FrMnBi (P4/nmm)

This crystal was derived from FrMnSb (P4/nmm; itself a constructed crystal) by replacing Sb by Bi.

Method
PBEsol: plane-wave DFT (VASP), gave the structure
HSE06: hybrid DFT (VASP), at the PBEsol geometry

Computing times, on virtual CPUs of a shared Intel Xeon server
Method | k-points | One run
PBEsol (VASP) | 6×6×3 | 4.8 min on 1 CPU
SCAN0 (VASP) | 3×3×2 | 5.5 min on 12 CPUs
HSE06 (VASP) | 3×3×2 | 3.8 min on 12 CPUs
One run is the wall time to compute the 6-atom cell from scratch, at fixed geometry with those k-points, plus any analysis of its bands, orbitals and charges, which differs between methods.

Spin-orbit coupling is left out of the gap, though the crystal holds Bi. The formation energy's elemental references include antiferromagnetic fcc Mn. The anisotropy is the energy with the spins across an axis, as a mean over such directions, less that with them along it. Here that axis is the magnetic structure's main axis of symmetry. It is the spin-orbit part alone, with no dipolar or shape energy, for a perfectly ordered crystal at 0 K, from the magnetic force theorem on a finer k-mesh than the one listed (in the first method, 10×10×5). In tests on six insulators of Cr or Mn, PBEsol missed by up to 0.25 meV per magnetic atom, so a smaller value's sign is uncertain. Bulk FrMnBi was computed with one antiparallel order, which can lower its symmetry. At its relaxed geometry under PBEsol, the parallel order ends about 300 meV per magnetic atom higher, and no other order was tried.

Structure
{"space_group": "P4/nmm (No. 129, origin choice 1)", "abc_angstrom": [4.724, 4.724, 9.415], "angles": [90, 90, 90], "sites": [["Mn", "2a", 0, 0, 0], ["Bi", "2c", 0, 0.5, 0.1621], ["Fr", "2c", 0.5, 0, 0.3477]]}

Properties
Property | PBEsol | HSE06
Band gap (eV) | 0.30 | 0.91
Formation energy (eV/atom) | 0.019 | n/a
Volume per atom (Å³) | 35.03 | n/a
Magnetocrystalline anisotropy (positive for an easy axis), in meV/atom | 0.430 | n/a

In PBEsol the gap is nearly direct; the valence edge is mainly Mn d and Bi p; the conduction edge is mainly Bi s and Fr s. SCAN0 typically makes a semiconductor's gap 0.7 eV too wide. The hybrid SCAN0 in the program VASP disagrees on the band gap, giving 1.61 eV.

Stability
At 0 K, PBEsol finds no imaginary vibration at the zone centre.